Relaxed structures from a DFT study of Mo(NH3)Br4 adsorbed on Mo/N-terminated β-Mo2N(001)

They can include metastable forms and reference structures, such as a clean host or a free molecule. Learned potentials proposed many of the starting structures, and made any amorphous part.

A slab (Br4H3Mo73N37, net moment 0.6 μB), relaxed in rev-vdW-DF2 with the first 72 atoms held:
117
Lattice="12.0037 0 0 -3.0009 9.0027 0 0 0 27.5" pbc="T T F"
Mo 1.511 1.5 6
Mo 7.512 1.5 6
Mo -1.49 4.501 6
Mo 4.511 4.501 6
Mo 1.51 7.502 6
Mo 7.512 7.502 6
N 0.01 0 6.094
N 6.012 0 6.094
N 3.011 3.001 6.094
N 9.013 3.001 6.094
N 0.01 6.002 6.094
N 6.012 6.002 6.094
Mo 4.511 1.5 6.189
Mo 10.513 1.5 6.189
Mo 1.511 4.501 6.189
Mo 7.512 4.501 6.189
Mo -1.49 7.502 6.189
Mo 4.511 7.502 6.189
Mo 3.011 0 7.997
Mo 9.013 0 7.997
Mo 0.01 3.001 7.997
Mo 6.012 3.001 7.997
Mo 3.011 6.002 7.997
Mo 9.013 6.002 7.997
N 1.511 1.5 8.091
N 7.512 1.5 8.091
N -1.49 4.501 8.091
N 4.511 4.501 8.091
N 1.51 7.502 8.091
N 7.512 7.502 8.091
Mo 0.01 0 8.185
Mo 6.012 0 8.185
Mo 3.011 3.001 8.185
Mo 9.013 3.001 8.185
Mo 0.01 6.002 8.185
Mo 6.012 6.002 8.185
Mo 4.511 1.5 9.993
Mo 10.513 1.5 9.993
Mo 1.511 4.501 9.993
Mo 7.512 4.501 9.993
Mo -1.49 7.502 9.993
Mo 4.511 7.502 9.993
N 3.011 0 10.088
N 9.013 0 10.088
N 0.01 3.001 10.088
N 6.012 3.001 10.088
N 3.011 6.002 10.088
N 9.013 6.002 10.088
Mo 1.511 1.5 10.182
Mo 7.512 1.5 10.182
Mo -1.49 4.501 10.182
Mo 4.511 4.501 10.182
Mo 1.51 7.502 10.182
Mo 7.512 7.502 10.182
Mo 0.01 0 11.99
Mo 6.012 0 11.99
Mo 3.011 3.001 11.99
Mo 9.013 3.001 11.99
Mo 0.01 6.002 11.99
Mo 6.012 6.002 11.99
N 4.511 1.5 12.084
N 10.513 1.5 12.084
N 1.511 4.501 12.084
N 7.512 4.501 12.084
N -1.49 7.502 12.084
N 4.511 7.502 12.084
Mo 3.011 0 12.178
Mo 9.013 0 12.178
Mo 0.01 3.001 12.178
Mo 6.012 3.001 12.178
Mo 3.011 6.002 12.178
Mo 9.013 6.002 12.178
N 3.006 3.009 14.047
N -0.005 6.012 14.049
N 6.026 5.992 14.049
N 3.016 8.994 14.047
N 0.008 0.002 14.054
Mo 1.529 1.508 14.138
Mo 7.494 1.493 14.136
N 9.015 2.999 14.053
Mo 4.513 4.474 14.139
Mo 1.508 7.53 14.142
Mo 4.51 1.498 14.236
Mo -1.492 4.498 14.163
Mo 7.541 4.523 14.249
Mo 7.514 7.506 14.163
Mo 10.513 1.501 14.269
Mo 1.507 4.521 14.255
Mo -1.518 7.483 14.251
Mo 4.516 7.483 14.255
Mo 0.002 3.003 15.976
Mo 0.001 5.976 16.042
Mo 3.01 6.001 15.961
Mo 6.023 6.026 16.042
Mo 9.013 6.002 15.964
Mo 6.019 9 15.976
Mo 3.034 0.034 16.066
Mo 5.96 0.046 16.121
Mo 3.063 2.955 16.121
Mo 5.987 2.966 16.068
Mo 9.04 3.017 16.051
Mo 8.985 8.987 16.052
N 1.449 1.514 16.226
N 7.574 1.486 16.223
N 4.515 4.549 16.232
N 1.507 7.456 16.235
N -1.5 4.515 16.357
N 7.523 7.489 16.357
Mo 4.52 1.514 18.203
Br 6.355 3.322 18.629
Br -0.311 8.702 18.636
Br 2.686 3.347 18.669
Br 3.335 8.665 18.672
N 4.542 1.557 20.487
H 5.437 1.212 20.845
H 4.403 2.512 20.828
H 3.796 0.969 20.871

A slab (Br4H3Mo73N37), relaxed in rev-vdW-DF2 with the first 72 atoms held:
117
Lattice="12.0037 0 0 -3.0009 9.0027 0 0 0 27.5" pbc="T T F"
Mo 1.511 1.5 6
Mo 7.512 1.5 6
Mo -1.49 4.501 6
Mo 4.511 4.501 6
Mo 1.51 7.502 6
Mo 7.512 7.502 6
N 0.01 0 6.094
N 6.012 0 6.094
N 3.011 3.001 6.094
N 9.013 3.001 6.094
N 0.01 6.002 6.094
N 6.012 6.002 6.094
Mo 4.511 1.5 6.189
Mo 10.513 1.5 6.189
Mo 1.511 4.501 6.189
Mo 7.512 4.501 6.189
Mo -1.49 7.502 6.189
Mo 4.511 7.502 6.189
Mo 3.011 0 7.997
Mo 9.013 0 7.997
Mo 0.01 3.001 7.997
Mo 6.012 3.001 7.997
Mo 3.011 6.002 7.997
Mo 9.013 6.002 7.997
N 1.511 1.5 8.091
N 7.512 1.5 8.091
N -1.49 4.501 8.091
N 4.511 4.501 8.091
N 1.51 7.502 8.091
N 7.512 7.502 8.091
Mo 0.01 0 8.185
Mo 6.012 0 8.185
Mo 3.011 3.001 8.185
Mo 9.013 3.001 8.185
Mo 0.01 6.002 8.185
Mo 6.012 6.002 8.185
Mo 4.511 1.5 9.993
Mo 10.513 1.5 9.993
Mo 1.511 4.501 9.993
Mo 7.512 4.501 9.993
Mo -1.49 7.502 9.993
Mo 4.511 7.502 9.993
N 3.011 0 10.088
N 9.013 0 10.088
N 0.01 3.001 10.088
N 6.012 3.001 10.088
N 3.011 6.002 10.088
N 9.013 6.002 10.088
Mo 1.511 1.5 10.182
Mo 7.512 1.5 10.182
Mo -1.49 4.501 10.182
Mo 4.511 4.501 10.182
Mo 1.51 7.502 10.182
Mo 7.512 7.502 10.182
Mo 0.01 0 11.99
Mo 6.012 0 11.99
Mo 3.011 3.001 11.99
Mo 9.013 3.001 11.99
Mo 0.01 6.002 11.99
Mo 6.012 6.002 11.99
N 4.511 1.5 12.084
N 10.513 1.5 12.084
N 1.511 4.501 12.084
N 7.512 4.501 12.084
N -1.49 7.502 12.084
N 4.511 7.502 12.084
Mo 3.011 0 12.178
Mo 9.013 0 12.178
Mo 0.01 3.001 12.178
Mo 6.012 3.001 12.178
Mo 3.011 6.002 12.178
Mo 9.013 6.002 12.178
N 6.012 0.014 14.039
N 6.004 5.998 14.024
Mo 7.567 7.447 13.988
N -2.994 8.996 14.039
Mo 7.529 1.484 14.14
N 2.997 3.01 14.071
N 9.006 2.997 14.058
N 0.01 6.002 14.074
Mo 1.483 1.503 14.17
Mo 10.518 1.55 14.25
Mo -1.486 4.474 14.19
Mo 4.508 4.541 14.181
Mo 1.544 7.512 14.17
Mo 4.449 7.489 14.25
Mo 4.513 1.517 14.271
Mo 1.506 4.52 14.271
Mo 7.497 4.523 14.275
Mo -1.52 7.496 14.263
Mo 6.047 8.972 15.943
Mo -0.032 2.959 16.028
Mo 5.964 3.043 15.972
Mo 2.965 5.987 15.988
Mo 9.008 6.015 15.964
Mo 0.002 8.987 15.962
Mo 5.931 0.004 16.115
Mo 0.024 0.116 16.074
Mo 3.017 3.022 16.056
Mo 9.019 3.106 16.123
Mo -0.029 6.051 16.064
Mo 5.934 6.082 16.073
N 7.576 7.496 16.098
N 1.586 1.526 16.313
N 7.429 1.592 16.278
N -1.444 4.548 16.339
N 4.489 4.542 16.345
N 1.478 7.481 16.332
Mo 8.356 0.904 18.078
Br 11.116 1.348 18.306
Br 5.54 7.167 18.485
Br 8.15 3.527 18.599
Br 5.817 0.504 18.734
N 8.786 0.658 20.316
H 9.589 0.051 20.505
H 8.969 1.57 20.746
H 7.967 0.247 20.776
